Relaxed structures from a DFT study of interstitial F at the asymmetric 52.2° grain boundary (3 -4 0)/(2 -11 10) (Σ75) in bcc Mo

They can include metastable forms and reference structures, such as a clean host or a free molecule. Learned potentials proposed many of the starting structures, and made any amorphous part.

The boundary with its guest (F2Mo294), relaxed in r2SCAN:
296
Lattice="9.4523 0 -0.0048 -3.1508 15.7539 0.0096 2.8545 -1.0076 31.4248" pbc="T T T"
Mo 1.574 7.877 0.005
Mo 0.03 5.668 0.311
Mo 3.178 5.673 0.3
Mo 6.33 5.667 0.3
Mo 1.612 3.461 0.611
Mo 4.762 3.461 0.612
Mo 7.914 3.46 0.616
Mo 0.013 1.249 0.934
Mo 3.17 1.249 0.933
Mo 6.312 1.251 0.933
Mo -1.593 14.809 1.269
Mo 1.554 14.809 1.284
Mo 4.702 14.811 1.276
Mo -0.043 12.624 1.594
Mo 3.105 12.62 1.598
Mo 6.256 12.624 1.583
Mo -1.619 10.404 1.892
Mo 1.535 10.407 1.908
Mo 4.684 10.414 1.897
Mo 0.005 8.179 2.199
Mo 3.152 8.179 2.215
Mo 6.29 8.18 2.203
Mo 1.616 5.973 2.53
Mo 4.764 5.986 2.521
Mo 7.923 5.981 2.519
Mo 0.059 3.79 2.807
Mo 3.211 3.8 2.796
Mo 6.365 3.798 2.802
Mo 1.618 1.561 3.096
Mo 4.768 1.555 3.115
Mo 7.906 1.554 3.122
Mo -0.041 15.103 3.528
Mo 3.095 15.109 3.533
Mo 6.254 15.109 3.497
Mo -1.654 12.949 3.8
Mo 1.491 12.976 3.84
Mo 4.643 12.967 3.814
Mo 3.068 10.732 4.082
Mo -0.084 10.757 4.063
Mo 6.211 10.759 4.061
Mo 1.599 8.46 4.397
Mo 4.701 8.497 4.404
Mo 7.844 8.477 4.355
Mo 0.084 6.242 4.806
Mo 6.39 6.246 4.761
Mo 3.238 6.269 4.779
Mo 1.712 4.094 5.028
Mo 4.86 4.091 4.984
Mo 8.013 4.108 5.03
Mo 0.132 1.879 5.176
Mo 3.278 1.888 5.185
Mo 6.406 1.893 5.212
Mo -1.737 15.408 5.74
Mo 4.514 15.372 5.867
Mo 1.385 15.391 6.022
Mo 2.908 13.236 6.118
Mo 6.101 13.321 6.105
Mo 1.395 11.02 6.21
Mo 4.553 11.103 6.214
Mo 7.674 11.079 6.223
Mo -0.233 13.263 6.157
Mo -0.085 8.781 6.342
Mo 6.29 8.768 6.414
Mo 3.143 8.791 6.547
Mo 4.908 6.485 6.952
Mo 8.208 1.912 7.229
Mo 3.457 4.295 7.224
Mo 8.103 6.598 7.208
Mo 1.981 1.9 7.277
Mo 5.125 2.19 7.346
Mo 0.282 4.178 7.27
Mo 6.642 4.414 7.293
Mo 1.758 6.37 7.259
Mo 1.136 8.828 8.406
Mo 7.856 9.485 8.443
F 4.566 7.907 8.535
Mo 5.264 10.267 8.495
Mo 2.667 11.08 8.472
Mo -0.016 11.717 8.521
Mo 6.804 12.419 8.521
Mo 4.217 13.257 8.508
Mo 1.508 13.948 8.6
Mo -1.126 14.718 8.615
Mo 5.702 15.435 8.745
Mo 6.187 0.341 8.968
Mo 3.481 1.055 9.233
Mo 0.72 1.942 9.422
Mo 7.576 2.733 9.467
Mo 4.955 3.408 9.585
Mo 2.309 4.136 9.567
Mo 9.149 4.944 9.677
Mo 6.554 5.624 9.762
Mo 3.908 6.269 9.815
Mo 1.397 6.998 10.135
Mo 8.254 7.757 10.224
Mo 5.689 8.509 10.382
Mo 3.045 9.308 10.503
Mo 0.447 10.047 10.608
Mo 7.287 10.762 10.674
Mo 4.661 11.515 10.715
Mo 2.029 12.265 10.779
Mo -0.62 12.978 10.826
Mo 6.211 13.713 10.889
Mo 3.573 14.437 10.988
Mo 0.913 15.129 11.123
Mo 1.408 0.11 11.262
Mo 8.206 0.843 11.371
Mo 5.581 1.573 11.486
Mo 2.932 2.307 11.622
Mo 9.752 3.073 11.732
Mo 7.122 3.805 11.816
Mo 4.492 4.537 11.9
Mo 1.89 5.253 12.029
Mo 8.718 5.999 12.161
Mo 6.109 6.724 12.24
Mo 3.506 7.469 12.364
Mo 0.897 8.208 12.516
Mo 7.747 8.962 12.621
Mo 5.146 9.692 12.71
Mo 2.535 10.445 12.807
Mo -0.1 11.194 12.91
Mo 6.721 11.932 12.993
Mo 4.097 12.656 13.075
Mo 1.461 13.386 13.169
Mo -1.181 14.12 13.269
Mo 5.63 14.843 13.37
Mo 6.139 -0.188 13.478
Mo 3.509 0.546 13.592
Mo 10.313 1.274 13.698
Mo 7.677 2.006 13.808
Mo 5.053 2.743 13.913
Mo 2.427 3.478 14.017
Mo 9.249 4.215 14.125
Mo 6.625 4.95 14.232
Mo 4.017 5.688 14.332
Mo 1.404 6.424 14.459
Mo 8.234 7.161 14.569
Mo 5.621 7.906 14.672
Mo 3.019 8.65 14.783
Mo 0.403 9.393 14.895
Mo 7.226 10.132 15.003
Mo 4.606 10.872 15.103
Mo 1.986 11.607 15.206
Mo -0.645 12.34 15.303
Mo 6.177 13.072 15.406
Mo 3.542 13.805 15.504
Mo 0.907 14.53 15.609
Mo 10.872 -0.496 15.709
Mo 8.233 0.232 15.817
Mo 5.598 0.958 15.922
Mo 2.963 1.69 16.021
Mo 9.785 2.422 16.123
Mo 7.154 3.156 16.221
Mo 4.534 3.89 16.323
Mo 1.914 4.631 16.424
Mo 8.737 5.369 16.532
Mo 6.121 6.113 16.644
Mo 3.519 6.856 16.755
Mo 0.906 7.601 16.858
Mo 7.736 8.338 16.968
Mo 5.123 9.074 17.095
Mo 2.515 9.813 17.194
Mo -0.109 10.547 17.302
Mo 6.713 11.284 17.41
Mo 4.088 12.019 17.514
Mo 1.463 12.756 17.619
Mo -1.172 13.488 17.728
Mo 5.632 14.217 17.835
Mo 3.001 14.951 17.949
Mo 3.511 -0.08 18.057
Mo 10.321 0.642 18.158
Mo 7.679 1.377 18.257
Mo 5.043 2.107 18.352
Mo 2.419 2.83 18.434
Mo 9.24 3.568 18.516
Mo 6.605 4.318 18.619
Mo 3.994 5.07 18.717
Mo 1.393 5.8 18.806
Mo 8.243 6.555 18.911
Mo 5.634 7.293 19.062
Mo 3.031 8.039 19.187
Mo 0.422 8.763 19.266
Mo 7.25 9.509 19.398
Mo 4.648 10.226 19.526
Mo 2.018 10.958 19.61
Mo -0.612 11.689 19.695
Mo 6.208 12.455 19.804
Mo 3.559 13.189 19.94
Mo 0.935 13.919 20.056
Mo 7.732 14.652 20.165
Mo 8.227 -0.367 20.304
Mo 5.567 0.326 20.439
Mo 2.929 1.049 20.537
Mo 9.76 1.784 20.601
Mo 7.111 2.497 20.648
Mo 4.479 3.248 20.711
Mo 1.853 4 20.753
Mo 8.693 4.716 20.819
Mo 6.095 5.455 20.924
Mo 3.451 6.253 21.045
Mo 0.886 7.005 21.203
Mo 7.743 7.764 21.292
Mo 5.232 8.493 21.611
Mo 2.586 9.138 21.665
Mo -0.009 9.818 21.749
Mo 4.186 11.354 21.842
Mo 6.831 10.627 21.86
Mo 1.564 12.029 21.96
Mo 8.42 12.82 22.005
Mo 5.66 13.707 22.194
Mo 2.954 14.421 22.459
Mo 3.439 -0.673 22.682
Mo 10.266 0.045 22.812
Mo 7.632 0.815 22.827
Mo 4.923 1.505 22.918
Mo 2.336 2.343 22.905
Mo 9.156 3.046 22.906
Mo 3.876 4.495 22.932
F 4.59 6.839 22.894
Mo 6.473 3.683 22.955
Mo 1.284 5.277 22.984
Mo 8.004 5.934 23.02
Mo 2.498 10.349 24.134
Mo 4.015 12.572 24.081
Mo 7.159 12.862 24.149
Mo 1.037 8.165 24.219
Mo 7.382 8.392 24.168
Mo 5.683 10.467 24.203
Mo 8.858 10.584 24.157
Mo 0.932 12.851 24.198
Mo 4.232 8.277 24.475
Mo 5.997 5.972 24.879
Mo 2.85 5.994 25.013
Mo 9.225 5.981 25.085
Mo 1.466 3.683 25.204
Mo 4.587 3.66 25.213
Mo 7.745 3.743 25.217
Mo 3.039 1.442 25.322
Mo 6.232 1.526 25.309
Mo 9.373 1.499 25.27
Mo 7.755 -0.629 25.405
Mo 4.626 -0.609 25.56
Mo 10.877 -0.646 25.686
Mo 2.734 12.87 26.215
Mo 5.863 12.875 26.241
Mo 9.009 12.883 26.251
Mo 1.127 10.654 26.397
Mo 4.28 10.671 26.443
Mo 7.428 10.668 26.399
Mo 5.902 8.493 26.648
Mo 9.056 8.52 26.62
Mo 2.75 8.516 26.666
Mo 4.439 6.265 27.023
Mo 7.541 6.302 27.03
Mo 1.296 6.285 27.071
Mo 6.072 4.03 27.344
Mo 2.93 4.003 27.365
Mo 9.224 4.006 27.363
Mo 4.497 1.796 27.613
Mo 7.649 1.787 27.587
Mo 10.794 1.813 27.627
Mo 2.886 -0.347 27.93
Mo 6.045 -0.347 27.894
Mo 9.181 -0.341 27.899
Mo 1.234 13.209 28.305
Mo 4.372 13.207 28.312
Mo 7.523 13.201 28.331
Mo 2.775 10.964 28.625
Mo 5.929 10.963 28.631
Mo 9.081 10.972 28.62
Mo 1.217 8.781 28.907
Mo 4.376 8.777 28.906
Mo 7.524 8.79 28.897
Mo 2.85 6.582 29.224
Mo 5.988 6.583 29.212
Mo 9.136 6.583 29.227
Mo 4.456 4.348 29.53
Mo 7.605 4.355 29.519
Mo 10.759 4.358 29.535
Mo 2.884 2.138 29.843
Mo 6.035 2.142 29.828
Mo 9.183 2.138 29.833
Mo 7.586 -0.047 30.143
Mo 4.438 -0.048 30.151
Mo 10.733 -0.047 30.157
Mo 2.828 13.512 30.493
Mo 5.97 13.513 30.493
Mo 9.127 13.513 30.493
Mo 1.226 11.303 30.811
Mo 4.378 11.302 30.815
Mo 7.528 11.302 30.816
Mo 2.81 9.095 31.127
Mo 5.962 9.089 31.127
Mo 9.11 9.095 31.116
Mo 1.279 6.869 31.425
Mo 7.566 6.885 31.422
